Relaxed point defects in Ga3O3N (R-3m)

Each is one defect in a periodic cell, named by the atoms that it adds and removes. Nearby atoms may have rearranged, and its site needn't be the most stable one. Unless it was free, the lattice is the bulk crystal's, which may come from another functional.

O in place of one Ga atom (Ga35N12O37, charge +1), loosely relaxed in r2SCAN:
84
Lattice="5.841 -6.7446 -4.8519 -2.9205 8.4307 -4.8519 5.841 6.7446 4.8519" pbc="T T T"
Ga 2.919 1.687 -9.701
O 2.919 3.237 -8.378
Ga 4.524 2.621 -7.416
O 4.25 -0.813 -6.073
O 5.743 1.769 -6.088
O 1.429 4.082 -6.066
O 4.411 4.098 -6.081
N 2.928 1.683 -5.81
Ga 5.812 0.007 -5.3
Ga 2.916 5.03 -5.293
Ga 5.846 3.375 -4.854
Ga -0.004 3.367 -4.832
O 2.922 1.686 -4.66
Ga 5.848 -3.358 -4.368
Ga 0.006 6.741 -4.37
Ga 5.827 6.756 -4.404
O 4.315 -2.557 -3.651
O 7.387 -2.51 -3.662
O 7.255 2.544 -3.703
O -0.041 5.009 -3.653
O 5.883 5.027 -3.69
O 1.515 7.643 -3.673
O 4.324 7.646 -3.682
O 2.912 10.031 -3.686
O 2.922 -0.263 -3.602
O 1.253 2.665 -3.595
O 4.585 2.669 -3.627
N 8.761 4.953 -3.461
O -1.584 7.659 -3.525
O 7.416 7.66 -3.533
N 0.087 10.175 -3.48
N 5.748 10.164 -3.463
N 5.836 -0.024 -3.419
N 2.921 5.078 -3.409
Ga 8.752 6.579 -2.551
Ga 7.156 9.358 -2.554
Ga 5.805 1.686 -2.473
Ga 4.391 4.217 -2.452
Ga 7.294 4.158 -2.457
Ga 1.487 9.282 -2.455
Ga 4.36 -0.856 -2.439
Ga 1.483 -0.831 -2.435
Ga 7.294 -0.846 -2.435
Ga 0.032 1.7 -2.433
Ga 1.46 4.21 -2.43
Ga 2.923 6.738 -2.426
Ga 4.344 9.283 -2.447
N 2.918 8.424 -1.46
N 2.9 -1.711 -1.393
N 8.77 -1.677 -1.439
N -0.018 3.376 -1.395
N 5.857 3.384 -1.439
O 5.84 -1.638 -1.185
O 4.457 0.794 -1.204
O 7.221 0.799 -1.209
O 2.931 3.477 -1.192
O 8.753 3.466 -1.192
O 1.512 5.877 -1.177
O 4.337 5.887 -1.175
O 7.421 5.94 -1.219
O 5.937 8.512 -1.217
O 1.386 10.908 -1.205
O 4.454 10.894 -1.186
O 1.39 0.806 -1.117
O 10.286 0.804 -1.119
O 2.912 13.565 -1.12
Ga 2.96 1.714 -0.517
Ga 8.718 1.699 -0.493
Ga 2.921 11.77 -0.484
Ga 5.868 6.755 -0.427
Ga 5.839 -0.013 -0.028
Ga 8.752 5.045 0.017
Ga 2.928 5.075 -0.013
Ga 5.83 3.367 0.437
Ga 2.921 8.41 0.432
O 7.331 4.23 1.187
O 4.325 4.274 1.182
O 2.924 6.661 1.183
O 4.422 9.284 1.178
N 5.845 6.749 1.471
Ga 2.972 3.405 2.405
Ga 8.708 3.394 2.42
Ga 4.382 5.922 2.425
Ga 4.381 10.901 2.418

O in place of one Ga atom (Ga35N12O37, charge -1, atomic moments summing to 1.7 μB), loosely relaxed in r2SCAN:
84
Lattice="5.841 -6.7446 -4.8519 -2.9205 8.4307 -4.8519 5.841 6.7446 4.8519" pbc="T T T"
O 2.919 3.268 -8.457
Ga 4.462 2.58 -7.346
N 2.917 1.691 -6.318
O 5.803 1.764 -6.063
O 4.43 4.154 -6.062
O 4.281 -0.849 -6.047
O 1.4 4.136 -6.046
O 2.918 6.796 -6.008
Ga 5.797 0.015 -5.267
Ga 2.912 5.018 -5.266
O 2.904 1.677 -5.072
Ga 2.91 8.422 -4.854
Ga 2.909 -1.678 -4.812
Ga 0.001 3.361 -4.811
Ga 5.826 3.372 -4.824
Ga 5.838 -3.369 -4.372
Ga -0.006 6.745 -4.37
Ga 5.834 6.762 -4.4
O 7.371 -2.502 -3.651
O 7.266 2.561 -3.667
O 5.876 5.039 -3.664
O 1.513 7.637 -3.657
O 4.316 7.639 -3.668
O 2.907 10.034 -3.66
O 4.32 -2.552 -3.633
O 2.918 -0.267 -3.592
O 1.235 2.669 -3.595
O 4.595 2.672 -3.613
O -0.049 5.02 -3.634
O -1.56 7.644 -3.608
O 7.385 7.647 -3.62
N 5.839 -0.018 -3.386
N 8.755 5.003 -3.414
N 2.914 5.081 -3.382
N 0.044 10.148 -3.435
N 5.78 10.14 -3.418
Ga 5.786 1.704 -2.456
Ga 8.752 6.648 -2.485
Ga 7.211 9.324 -2.489
Ga 1.495 -0.825 -2.439
Ga 4.338 -0.84 -2.433
Ga 7.283 -0.842 -2.411
Ga 0.041 1.713 -2.441
Ga 1.448 4.187 -2.433
Ga 4.382 4.186 -2.444
Ga 7.286 4.196 -2.413
Ga 10.216 4.187 -2.4
Ga 2.914 6.736 -2.404
Ga 1.467 9.273 -2.424
Ga 4.357 9.272 -2.417
Ga 5.811 11.816 -2.404
N 2.902 -1.713 -1.383
N 8.761 -1.675 -1.436
N -0.026 3.378 -1.386
N 5.854 3.383 -1.409
N 2.912 8.423 -1.44
O 4.448 0.798 -1.166
O 7.224 0.804 -1.171
O 2.918 3.466 -1.164
O 8.749 3.465 -1.154
O 1.502 5.877 -1.155
O 4.325 5.881 -1.154
O 7.382 5.899 -1.197
O 5.867 8.505 -1.204
O 1.381 10.914 -1.176
O 4.441 10.897 -1.159
O 1.391 0.806 -1.135
O 10.274 0.808 -1.138
O 2.906 13.556 -1.137
Ga 2.938 1.703 -0.48
Ga 8.731 1.7 -0.453
Ga 5.87 6.761 -0.409
Ga 2.915 11.78 -0.443
Ga 2.915 5.068 0.001
Ga 5.827 3.368 0.46
Ga 2.913 8.418 0.453
O 7.33 4.211 1.214
O 4.307 4.259 1.197
O 2.913 6.662 1.193
O 4.399 9.299 1.201
N 5.83 6.742 1.48
Ga 2.93 3.389 2.43
Ga 4.378 5.916 2.435
Ga 5.838 6.749 4.842

O in place of one Ga atom (Ga35N12O37, charge -3), loosely relaxed in r2SCAN:
84
Lattice="5.841 -6.7446 -4.8519 -2.9205 8.4307 -4.8519 5.841 6.7446 4.8519" pbc="T T T"
O 2.936 2.74 -8.791
Ga 4.378 2.369 -7.443
Ga 0.04 5.028 -7.288
N 2.919 1.657 -6.346
O 4.313 -0.925 -6.031
O 5.861 1.742 -6.042
O 1.351 4.161 -5.99
O 4.481 4.158 -5.994
Ga 5.82 -0.005 -5.335
Ga 2.915 5.003 -5.348
Ga 5.826 3.328 -4.88
Ga 5.829 -3.107 -4.487
Ga 2.896 1.662 -4.46
Ga 0.025 6.677 -4.421
Ga 5.816 6.677 -4.424
O 4.256 -2.393 -3.714
O 7.414 -2.387 -3.732
O 2.914 -0.071 -3.7
O 1.404 2.544 -3.687
O 4.431 2.526 -3.681
O 7.232 2.534 -3.685
O 0.02 4.918 -3.685
O 5.821 4.907 -3.683
O 1.555 7.608 -3.703
O 4.29 7.603 -3.704
O 2.924 10.029 -3.683
O -1.327 7.408 -3.478
O 7.179 7.41 -3.5
N 5.835 -0.004 -3.425
N 2.926 5.041 -3.43
N 8.755 4.986 -3.435
N -0.013 10.102 -3.43
N 5.856 10.092 -3.426
O 5.822 -4.389 -3.199
Ga 8.762 6.739 -2.597
Ga 7.306 9.11 -2.593
Ga 4.342 -0.818 -2.454
Ga 7.325 -0.819 -2.454
Ga 1.469 4.172 -2.468
Ga 2.917 6.73 -2.456
Ga 8.711 -3.399 -2.445
Ga 5.838 1.674 -2.436
Ga 4.378 4.19 -2.449
Ga 7.296 4.208 -2.432
Ga 4.398 9.25 -2.436
Ga 1.459 9.266 -2.446
Ga 1.412 -0.854 -2.283
Ga -0.001 1.594 -2.268
N 2.944 -1.721 -1.453
N 8.73 -1.724 -1.46
N 0.003 3.378 -1.466
N 5.836 3.354 -1.457
N 2.921 8.413 -1.469
O 1.555 0.861 -1.373
O 10.12 0.859 -1.378
O 5.838 -1.642 -1.219
O 4.468 0.796 -1.183
O 7.212 0.794 -1.188
O 8.745 3.449 -1.185
O 2.933 3.466 -1.193
O 7.344 5.828 -1.177
O 1.521 5.861 -1.214
O 4.331 5.86 -1.206
O 5.822 8.464 -1.181
O 1.385 10.876 -1.197
O 4.458 10.872 -1.197
Ga 2.899 1.676 -0.475
Ga 8.779 1.673 -0.47
Ga 2.926 11.773 -0.478
Ga 5.853 6.728 -0.408
Ga 5.844 -0.028 -0.025
Ga 2.973 5.088 -0.009
Ga 8.709 5.09 -0.014
Ga 5.858 10.051 -0.009
Ga 5.844 3.372 0.447
Ga 2.944 8.424 0.437
O 2.917 6.674 1.144
O 4.307 4.223 1.159
O 7.373 4.217 1.17
O 4.457 9.297 1.156
N 5.838 6.707 1.47
Ga 4.377 10.933 2.397
Ga 4.431 5.888 2.575
O 5.84 4.964 3.545

O in place of one Ga atom (Ga35N12O37, charge -5), loosely relaxed in r2SCAN:
84
Lattice="5.841 -6.7446 -4.8519 -2.9205 8.4307 -4.8519 5.841 6.7446 4.8519" pbc="T T T"
O 2.978 1.723 -8.921
O 2.931 3.984 -7.937
Ga 4.248 2.455 -7.679
Ga 4.377 -2.481 -7.266
Ga 0.038 5.029 -7.265
N 2.921 1.682 -6.368
O 5.967 1.786 -5.95
O 4.539 4.244 -5.959
O 4.321 -1.001 -5.937
O 1.296 4.238 -5.946
Ga 5.793 0.012 -5.404
Ga 2.913 4.999 -5.42
Ga 5.829 3.334 -4.878
Ga 2.89 1.663 -4.503
Ga 5.82 -3.24 -4.396
Ga 0.082 6.659 -4.398
Ga 5.76 6.672 -4.425
O 4.236 -2.423 -3.667
O 7.426 -2.39 -3.733
O 2.912 -0.055 -3.67
O 1.412 2.547 -3.675
O 4.417 2.531 -3.677
O 7.268 2.587 -3.655
O 0.022 4.879 -3.666
O 5.814 4.889 -3.687
O 1.608 7.63 -3.733
O 4.242 7.62 -3.734
N 5.834 0.015 -3.457
N 2.922 5.044 -3.463
N 8.756 5.086 -3.454
N -0.004 10.111 -3.456
N 5.863 10.092 -3.455
O 6.839 7.311 -3.169
O -0.935 7.29 -3.078
Ga 8.787 6.933 -2.89
Ga 7.478 9.194 -2.886
Ga 4.351 -0.814 -2.468
Ga 7.309 -0.815 -2.485
Ga 5.85 1.697 -2.475
Ga 1.469 4.172 -2.464
Ga 4.367 4.19 -2.468
Ga 2.909 6.733 -2.477
Ga 8.714 -3.388 -2.441
Ga 7.28 4.305 -2.412
Ga 1.429 9.239 -2.435
Ga 4.45 9.207 -2.423
Ga 1.409 -0.826 -2.267
Ga -0.012 1.629 -2.273
N 8.737 -1.688 -1.46
N 5.825 3.358 -1.461
N 2.926 8.42 -1.479
N 2.929 -1.686 -1.421
O 1.562 0.904 -1.38
O 10.108 0.892 -1.371
N 0.004 3.377 -1.421
O 5.842 -1.615 -1.249
O 4.473 0.814 -1.205
O 7.208 0.81 -1.212
O 2.936 3.48 -1.202
O 8.726 3.476 -1.207
O 1.525 5.865 -1.238
O 4.319 5.865 -1.219
O 1.389 10.894 -1.218
O 4.458 10.876 -1.211
O 7.285 5.757 -1.069
O 5.718 8.483 -1.078
Ga 2.93 1.701 -0.499
Ga 8.741 1.718 -0.502
Ga 2.929 11.754 -0.506
Ga 5.846 6.746 -0.417
Ga 5.843 0.016 -0.038
Ga 2.964 5.108 -0.02
Ga 8.706 5.107 0.008
Ga 5.86 10.043 0.001
Ga 5.851 3.391 0.444
Ga 2.941 8.453 0.427
O 4.298 4.235 1.141
O 2.908 6.696 1.133
O 5.847 1.62 1.158
O 7.382 4.199 1.202
O 4.415 9.353 1.195
N 5.828 6.733 1.487
Ga 4.432 5.914 2.583
O 5.834 4.932 3.49

O in place of one Ga atom (Ga35N12O37, charge -2, atomic moments summing to 0.9 μB), loosely relaxed in r2SCAN:
84
Lattice="5.841 -6.7446 -4.8519 -2.9205 8.4307 -4.8519 5.841 6.7446 4.8519" pbc="T T T"
O 2.912 3.286 -8.517
Ga 4.378 -2.533 -7.253
Ga 4.415 2.555 -7.285
Ga -0.009 5.063 -7.253
N 2.907 1.688 -6.438
O 4.293 -0.853 -6.042
O 5.842 1.762 -6.028
O 1.401 4.149 -6.041
O 4.449 4.191 -6.029
O 2.92 6.795 -5.999
Ga 5.788 0.02 -5.251
Ga 2.911 5.007 -5.251
O 2.707 1.548 -5.146
Ga 2.921 -1.663 -4.816
Ga 0.021 3.362 -4.816
Ga 5.823 3.369 -4.807
Ga 2.908 8.423 -4.845
Ga 5.836 -3.371 -4.382
Ga -0.008 6.747 -4.375
Ga 5.817 6.751 -4.423
O 7.369 -2.499 -3.658
O 7.28 2.566 -3.651
O 5.876 5.042 -3.654
O -1.548 7.633 -3.67
O 4.309 7.636 -3.668
O 7.349 7.629 -3.722
O 4.327 -2.553 -3.629
O 2.936 -0.28 -3.575
O 1.236 2.689 -3.582
O 4.604 2.675 -3.592
O -0.045 5.027 -3.633
O 1.513 7.637 -3.649
O 2.902 10.036 -3.649
N 5.843 -0.015 -3.369
N 8.755 5.025 -3.408
N 2.917 5.085 -3.366
N 0.012 10.131 -3.402
N 5.796 10.129 -3.41
Ga 8.731 6.695 -2.493
Ga 7.239 9.28 -2.496
Ga 8.758 -3.361 -2.417
Ga 1.505 -0.824 -2.439
Ga 4.344 -0.847 -2.423
Ga 7.287 -0.842 -2.413
Ga 0.047 1.723 -2.446
Ga 5.781 1.709 -2.448
Ga 1.445 4.194 -2.426
Ga 4.388 4.182 -2.438
Ga 7.293 4.202 -2.404
Ga 2.924 6.739 -2.391
Ga 1.454 9.266 -2.408
Ga 4.362 9.276 -2.409
N 8.759 -1.674 -1.453
N 2.912 -1.721 -1.383
N -0.03 3.389 -1.391
N 5.862 3.381 -1.396
N 2.914 8.427 -1.437
O 1.398 0.812 -1.153
O 7.229 0.8 -1.158
O 10.275 0.817 -1.169
O 2.921 3.461 -1.151
O 8.756 3.462 -1.151
O 7.379 5.872 -1.197
O 5.839 8.51 -1.206
O 1.384 10.921 -1.167
O 4.441 10.901 -1.154
O 4.443 0.799 -1.148
O 1.504 5.881 -1.145
O 4.336 5.887 -1.144
Ga 2.925 1.698 -0.452
Ga 8.744 1.698 -0.447
Ga 5.913 6.783 -0.407
Ga 2.918 11.792 -0.438
Ga 0.003 0.01 -0.022
Ga 2.924 5.069 0.003
Ga 5.838 3.371 0.468
Ga 2.92 8.426 0.454
O 7.342 4.207 1.219
O 4.31 4.252 1.198
O 2.918 6.668 1.19
O 4.402 9.312 1.198
N 5.839 6.746 1.476
Ga 4.384 5.917 2.429
O 5.834 5.124 3.684

O in place of one Ga atom (Ga35N12O37, charge -4, atomic moments summing to 0.9 μB), loosely relaxed in r2SCAN:
84
Lattice="5.841 -6.7446 -4.8519 -2.9205 8.4307 -4.8519 5.841 6.7446 4.8519" pbc="T T T"
Ga 4.27 2.548 -7.538
O 2.925 4.259 -7.481
Ga 5.833 5.026 -7.267
N 2.919 1.71 -6.385
O 4.298 -0.894 -6.046
O 5.902 1.712 -6.02
O 1.208 4.189 -5.888
O 4.629 4.185 -5.883
Ga 2.916 4.94 -5.481
Ga 5.835 -0.041 -5.338
Ga 5.887 3.286 -4.857
Ga 2.923 8.384 -4.881
Ga 2.899 1.676 -4.486
Ga 5.835 -3.443 -4.353
Ga -0.007 6.687 -4.415
Ga 5.845 6.688 -4.414
O 5.827 -5.476 -4.187
O 4.24 -2.455 -3.74
O 7.437 -2.461 -3.748
O 2.931 -0.065 -3.719
O 1.393 2.528 -3.685
O 4.445 2.501 -3.678
O 7.26 2.524 -3.668
O 1.544 7.595 -3.711
O 4.297 7.592 -3.707
O 2.921 10.009 -3.693
O -0.026 4.941 -3.637
O 5.865 4.928 -3.645
N 2.919 5.013 -3.485
O -1.357 7.511 -3.524
O 7.2 7.5 -3.523
N 5.847 -0.028 -3.431
N 8.76 5.019 -3.426
N 0.003 10.114 -3.442
N 5.835 10.111 -3.437
Ga 7.39 9.277 -2.664
Ga 8.77 6.793 -2.615
Ga 4.361 -0.865 -2.476
Ga 7.313 -0.882 -2.47
Ga 1.458 4.164 -2.471
Ga 4.377 4.179 -2.486
Ga 2.914 6.696 -2.483
Ga 5.846 1.651 -2.433
Ga 7.299 4.23 -2.42
Ga 10.219 4.207 -2.411
Ga 1.431 9.217 -2.441
Ga 4.408 9.225 -2.432
Ga 5.852 11.775 -2.416
Ga -0.003 1.605 -2.268
N 2.932 -1.708 -1.46
N 8.748 -1.718 -1.457
N 5.838 3.342 -1.464
N 2.923 8.381 -1.482
O 1.563 0.857 -1.386
O 10.1 0.861 -1.405
N 0 3.367 -1.427
O 5.841 -1.637 -1.22
O 4.475 0.78 -1.195
O 7.211 0.78 -1.192
O 2.949 3.444 -1.22
O 8.728 3.452 -1.192
O 1.534 5.84 -1.232
O 4.326 5.837 -1.218
O 7.349 5.844 -1.173
O 5.789 8.457 -1.168
O 1.428 10.851 -1.198
O 4.418 10.86 -1.201
Ga 2.92 1.666 -0.494
Ga 8.762 1.672 -0.485
Ga 2.926 11.779 -0.471
Ga 5.842 6.727 -0.421
Ga 2.958 5.045 -0.024
Ga 8.723 5.084 -0.015
Ga 5.803 10.029 0.017
Ga 5.845 3.355 0.44
Ga 2.942 8.391 0.422
O 2.912 6.642 1.128
O 4.32 4.216 1.152
O 7.36 4.224 1.164
O 4.424 9.299 1.17
N 5.833 6.716 1.461
Ga 4.427 5.891 2.55
Ga 7.248 5.895 2.551
O 5.837 4.966 3.534

N in place of one O atom (Ga36N13O35, charge -1), loosely relaxed in r2SCAN:
84
Lattice="5.841 -6.7446 -4.8519 -2.9205 8.4307 -4.8519 5.841 6.7446 4.8519" pbc="T T T"
O 2.932 3.284 -8.534
Ga 2.928 -0.004 -7.274
Ga 1.465 2.53 -7.285
Ga 4.376 2.532 -7.286
N 2.92 1.688 -6.311
O 4.335 -0.853 -6.07
O 5.844 1.762 -6.032
O 1.406 4.163 -6.013
O 4.448 4.183 -6.029
Ga 5.841 -0.002 -5.284
Ga 2.919 5.06 -5.288
Ga 0 3.379 -4.86
Ga 5.846 3.374 -4.856
Ga 2.976 -1.716 -4.827
Ga 5.786 -3.339 -4.399
Ga 2.916 1.691 -4.422
Ga -0.007 6.748 -4.418
Ga 5.841 6.749 -4.421
N 4.301 -2.481 -3.661
O 7.388 -2.492 -3.685
O 2.901 -0.035 -3.672
O 1.396 2.572 -3.684
O 4.444 2.577 -3.687
O 7.243 2.576 -3.688
O 0.004 4.989 -3.676
O 5.844 4.99 -3.678
O -1.525 7.627 -3.671
O 1.523 7.621 -3.67
O 4.312 7.613 -3.675
O 7.366 7.614 -3.677
O 2.914 10.041 -3.679
N 5.864 0.028 -3.397
N 2.921 5.057 -3.394
N 8.768 5.059 -3.403
N 0.004 10.116 -3.397
N 5.83 10.085 -3.395
Ga 2.998 -3.35 -2.483
Ga 4.398 -0.918 -2.482
Ga 1.475 -0.85 -2.434
Ga 7.304 -0.844 -2.434
Ga 0.007 1.688 -2.426
Ga 5.835 1.684 -2.422
Ga -1.453 4.214 -2.424
Ga 1.459 4.21 -2.427
Ga 4.384 4.214 -2.43
Ga 7.314 4.211 -2.425
Ga 2.923 6.744 -2.428
Ga 1.461 9.272 -2.429
Ga 4.381 9.279 -2.422
N 8.764 -1.683 -1.459
N 0.01 3.366 -1.462
N 5.842 3.371 -1.463
N 2.922 8.43 -1.458
N 2.903 -1.677 -1.431
O 5.86 -1.612 -1.163
O 1.398 0.809 -1.176
O 4.449 0.801 -1.179
O 7.239 0.806 -1.169
O 10.286 0.804 -1.174
O 2.931 3.439 -1.183
O 8.75 3.418 -1.221
O 1.531 5.867 -1.175
O 4.327 5.863 -1.174
O 7.388 5.851 -1.164
O 5.846 8.491 -1.171
O 1.401 10.927 -1.18
O 4.452 10.92 -1.181
Ga 2.925 1.677 -0.44
Ga 8.764 1.688 -0.429
Ga 5.862 6.734 -0.428
Ga 2.936 11.802 -0.441
Ga 0.005 0.001 -0.001
Ga 5.835 -0.003 -0.006
Ga 2.924 5.054 -0.001
Ga 5.841 3.372 0.431
Ga 2.924 8.434 0.433
O 4.318 4.251 1.172
O 7.326 4.251 1.176
O 2.932 6.677 1.173
O 4.447 9.309 1.165
N 5.843 6.746 1.461
Ga 2.918 3.377 2.415
Ga 4.387 5.902 2.427
O 5.834 5.132 3.679

N in place of one Ga atom (Ga35N13O36, charge +2), loosely relaxed in r2SCAN:
84
Lattice="5.841 -6.7446 -4.8519 -2.9205 8.4307 -4.8519 5.841 6.7446 4.8519" pbc="T T T"
Ga 2.898 1.708 -9.663
O 2.909 3.258 -8.366
Ga 4.508 2.607 -7.377
O 5.767 1.74 -6.091
O 1.408 4.131 -6.084
O 4.428 4.105 -6.078
O 4.221 -0.841 -6.015
O 2.934 6.761 -6.009
N 2.944 1.696 -5.817
Ga 5.823 -0.016 -5.302
Ga 2.932 4.979 -5.266
Ga 5.82 3.341 -4.854
Ga 0.018 3.356 -4.835
N 2.993 1.392 -4.696
Ga 5.85 -3.353 -4.38
Ga 5.829 6.736 -4.396
Ga 0.001 6.767 -4.382
O 2.927 0.543 -3.845
O 4.27 -2.474 -3.682
O 7.377 -2.508 -3.654
O 7.236 2.511 -3.708
O 4.539 2.629 -3.651
O -0.05 5.031 -3.684
O 5.876 5.004 -3.687
O 1.521 7.641 -3.692
O 4.332 7.644 -3.68
O 2.929 10.053 -3.678
O 1.273 2.665 -3.617
O 7.417 7.65 -3.513
O -1.59 7.652 -3.523
N 0.077 10.161 -3.459
N 5.764 10.163 -3.463
N 5.796 -0.048 -3.409
N 8.754 4.946 -3.44
N 2.924 5.071 -3.394
Ga 5.774 1.676 -2.47
Ga 7.277 4.12 -2.496
Ga 4.381 4.182 -2.456
Ga 8.752 6.577 -2.524
Ga 7.167 9.348 -2.517
Ga 7.314 -0.848 -2.438
Ga 0.077 1.707 -2.441
Ga 1.46 4.19 -2.439
Ga 2.929 6.731 -2.423
Ga 1.484 9.273 -2.446
Ga 4.358 9.275 -2.437
Ga 4.492 -0.953 -2.321
N 2.905 -1.648 -1.476
N 2.923 8.42 -1.466
N 8.778 -1.684 -1.433
N -0.029 3.374 -1.4
N 5.856 3.37 -1.444
O 4.456 0.771 -1.193
O 7.214 0.771 -1.216
O 8.749 3.371 -1.245
O 2.926 3.455 -1.184
O 1.517 5.866 -1.171
O 4.34 5.877 -1.165
O 7.45 5.919 -1.155
O 5.924 8.502 -1.219
O 1.382 10.89 -1.19
O 4.464 10.917 -1.194
O 1.385 0.782 -1.102
O 10.294 0.777 -1.125
O 2.916 13.538 -1.088
Ga 8.721 1.634 -0.49
Ga 2.956 1.697 -0.492
Ga 2.909 11.725 -0.462
Ga 5.864 6.742 -0.429
Ga 8.75 4.876 -0.095
Ga 5.859 0.004 0.001
Ga 2.932 5.053 -0.015
Ga 5.825 3.374 0.426
Ga 2.918 8.404 0.421
O 4.337 4.277 1.193
O 7.377 4.306 1.161
O 2.922 6.656 1.184
O 4.432 9.266 1.159
N 5.883 6.735 1.482
Ga 2.973 3.392 2.421
Ga 8.719 3.379 2.423
Ga 4.356 5.939 2.422
Ga 4.39 10.87 2.375
Ga 7.178 5.807 2.544

N in place of one Ga atom (Ga35N13O36, charge -2), loosely relaxed in r2SCAN:
84
Lattice="5.841 -6.7446 -4.8519 -2.9205 8.4307 -4.8519 5.841 6.7446 4.8519" pbc="T T T"
O 2.907 3.268 -8.489
Ga 4.429 2.564 -7.271
N 2.9 1.734 -6.355
O 4.292 -0.862 -6.074
O 1.398 4.149 -6.081
O 5.831 1.758 -6.035
O 4.45 4.196 -6.048
Ga 5.791 0.008 -5.275
Ga 2.903 5.013 -5.287
N 2.683 1.494 -5.132
Ga 2.904 8.411 -4.855
Ga 5.822 3.366 -4.81
Ga 5.859 -3.384 -4.384
Ga -0.003 6.741 -4.363
Ga 5.816 6.739 -4.433
O 7.377 -2.507 -3.669
O 7.283 2.548 -3.672
O -0.058 5.007 -3.651
O 5.883 5.035 -3.672
O 1.504 7.636 -3.665
O 4.308 7.623 -3.69
O 7.361 7.61 -3.692
O 2.898 10.029 -3.669
O 4.336 -2.568 -3.643
O 2.894 -0.329 -3.603
O 1.204 2.637 -3.635
O 4.599 2.697 -3.592
O -1.569 7.614 -3.614
N 5.828 -0.021 -3.392
N 8.754 4.982 -3.437
N 2.874 5.06 -3.426
N 0.016 10.12 -3.406
N 5.773 10.123 -3.442
Ga 5.772 1.709 -2.468
Ga 8.733 6.64 -2.531
Ga 7.206 9.284 -2.534
Ga 1.493 -0.881 -2.373
Ga 4.347 -0.854 -2.432
Ga 7.293 -0.842 -2.433
Ga 0.009 1.716 -2.382
Ga 1.459 4.172 -2.444
Ga 4.379 4.22 -2.423
Ga 7.28 4.196 -2.417
Ga 10.218 4.188 -2.421
Ga 2.944 6.695 -2.382
Ga 4.36 9.241 -2.426
Ga 1.46 9.253 -2.42
Ga 5.825 11.794 -2.418
N 8.774 -1.672 -1.467
N 2.913 8.416 -1.454
N 2.922 -1.735 -1.378
N -0.023 3.38 -1.4
N 5.873 3.363 -1.41
O 5.838 -1.636 -1.177
O 4.439 0.781 -1.169
O 7.22 0.781 -1.182
O 10.27 0.794 -1.157
O 2.884 3.404 -1.176
O 8.77 3.43 -1.175
O 4.196 5.777 -1.226
O 1.457 5.857 -1.17
O 7.466 5.875 -1.21
O 5.885 8.566 -1.212
O 1.377 10.908 -1.182
O 4.427 10.905 -1.186
O 2.906 13.54 -1.155
O 1.401 0.787 -1.101
Ga 8.721 1.672 -0.471
Ga 2.899 11.766 -0.458
Ga 2.938 1.681 -0.447
Ga 6.775 7.278 -0.07
Ga 8.786 5.002 0.016
Ga 2.93 5.057 -0.037
Ga 5.816 10.147 0.011
Ga 5.837 3.381 0.446
Ga 2.937 8.402 0.432
O 4.316 4.243 1.197
O 7.347 4.192 1.217
O 2.917 6.658 1.184
O 4.406 9.299 1.194
N 5.911 6.773 1.524
Ga 2.931 3.382 2.423
Ga 4.394 5.914 2.366
Ga 5.833 6.736 4.843

N in place of one Ga atom (Ga35N13O36, charge -4), relaxed in r2SCAN:
84
Lattice="5.841 -6.7446 -4.8519 -2.9205 8.4307 -4.8519 5.841 6.7446 4.8519" pbc="T T T"
O 2.923 3.412 -8.399
Ga 4.344 2.479 -7.43
Ga 5.837 5.018 -7.253
Ga 0.015 5.067 -7.268
N 2.941 1.671 -6.339
O 4.364 -0.878 -6.003
O 5.878 1.733 -5.991
O 4.473 4.145 -5.984
O 1.429 4.194 -6.029
O 2.92 6.782 -5.998
Ga 5.877 -0.023 -5.279
Ga 2.951 5.03 -5.278
Ga 0.122 3.362 -4.876
Ga 2.931 -1.595 -4.816
Ga 5.848 3.331 -4.83
Ga 2.899 8.383 -4.778
Ga 2.959 1.674 -4.455
Ga 5.833 -3.395 -4.386
Ga 0.024 6.73 -4.372
Ga 5.851 6.727 -4.372
O 7.378 -2.544 -3.662
O 2.989 -0.051 -3.661
O 1.498 2.584 -3.687
O 7.216 2.571 -3.661
O 0.079 4.982 -3.666
O 4.336 -2.465 -3.632
O 4.467 2.534 -3.639
O 5.857 4.945 -3.643
O 7.276 7.528 -3.56
O 1.564 7.605 -3.608
O 4.315 7.594 -3.607
O 2.922 10.026 -3.583
O -1.383 7.532 -3.537
N 5.888 -0.012 -3.369
N 2.968 5.05 -3.378
N 8.795 5.006 -3.396
N 0.036 10.084 -3.383
N 5.819 10.122 -3.372
Ga 8.792 6.769 -2.564
Ga 7.354 9.213 -2.594
Ga 4.402 -0.844 -2.4
Ga 7.36 -0.84 -2.411
Ga 5.897 1.661 -2.37
Ga -1.43 4.174 -2.412
Ga 1.488 4.196 -2.439
Ga 4.426 4.192 -2.413
Ga 7.342 4.206 -2.37
O 9.005 1.549 -2.306
Ga 0.036 1.636 -2.304
Ga 2.968 6.723 -2.346
Ga 1.476 9.24 -2.338
Ga 4.407 9.251 -2.344
Ga 1.42 -0.838 -2.247
N 2.956 -1.689 -1.413
N 8.74 -1.747 -1.412
N 10.084 0.909 -1.437
N 5.875 3.344 -1.399
N 0.041 3.393 -1.428
O 1.523 0.863 -1.3
N 2.956 8.402 -1.34
O 2.964 3.422 -1.174
O 1.547 5.832 -1.186
O 4.377 5.822 -1.175
O 7.379 5.872 -1.17
O 5.886 8.482 -1.19
O 4.492 10.92 -1.175
O 4.46 0.782 -1.136
O 1.4 10.885 -1.144
O 7.12 0.735 -1.03
O 8.763 3.594 -1.046
Ga 2.918 1.648 -0.428
Ga 8.697 1.737 -0.402
Ga 5.886 6.744 -0.409
Ga 2.954 11.775 -0.441
Ga 2.958 4.961 0.01
Ga 5.878 3.356 0.51
Ga 3.031 8.376 0.628
O 2.923 6.471 1.084
O 4.635 9.399 1.075
O 4.328 4.169 1.2
O 7.391 4.253 1.216
N 5.883 6.718 1.46
Ga 4.439 5.871 2.56
O 5.846 4.961 3.553
